Relaxed structures: R-3m Bi2Se3(0001) on R-3m Bi2Te2S(0001)

1 cell of Bi2Se3(0001) on 1 of Bi2Te2S(0001), with [2-1-10] along [1-210]; the film is strained by +2.7% and +2.7% in the plane and −2.7% along its normal. The learned potential PET-MAD placed the film on the substrate, for up to three pairs of terminations. DFT then relaxed up to 6 Å on each side of the interface, with the rest of the substrate held and the rest of the film rigid, and the same atoms of each slab alone.

The interface (12 Bi, 3 S, 9 Se and 6 Te atoms), relaxed in r2SCAN+rVV10:
30
Lattice="4.2592 0 0 -2.1296 3.6886 0 0 0 69.12" pbc="T T F"
Te 0.006 0.003 6.628
Bi 2.135 1.235 8.4
S 0.005 2.462 10.143
Bi 0 0 11.867
Te 2.13 1.23 13.644
Te 0 2.459 16.823
Bi 0 0 18.6
S 2.13 1.23 20.331
Bi 0 2.459 22.061
Te 0 0 23.838
Te 2.13 1.23 27.017
Bi 0 2.459 28.794
S 4.257 0 30.522
Bi 2.126 1.227 32.252
Te -0.006 2.459 34.02
Se 0.002 0.003 36.862
Bi 2.134 1.231 38.36
Se -0.003 2.465 40.247
Bi 4.252 0.008 42.128
Se 2.122 1.238 43.629
Se -0.007 2.468 46.313
Bi 4.252 0.009 47.815
Se 2.122 1.238 49.705
Bi -0.008 2.467 51.596
Se 4.252 0.008 53.097
Se 2.123 1.238 55.781
Bi -0.007 2.468 57.283
Se -0.008 0.015 59.152
Bi 2.12 1.246 61.048
Se -0.009 2.478 62.524

The strained slab of R-3m Bi2Se3(0001) alone (6 Bi and 9 Se atoms), relaxed in r2SCAN+rVV10:
15
Lattice="4.2592 0 0 -2.1296 3.6886 0 0 0 40.32" pbc="T T F"
Se -2.122 3.687 7.315
Bi 2.135 1.231 8.806
Se 0.006 2.458 10.696
Bi 4.257 0.001 12.583
Se 2.127 1.231 14.083
Se -0.002 2.461 16.768
Bi 4.257 0.002 18.27
Se 2.127 1.231 20.16
Bi -0.002 2.46 22.05
Se 4.257 0.001 23.551
Se 2.128 1.231 26.236
Bi -0.002 2.461 27.737
Se -0.003 0.008 29.606
Bi 2.125 1.239 31.503
Se -0.004 2.471 32.979
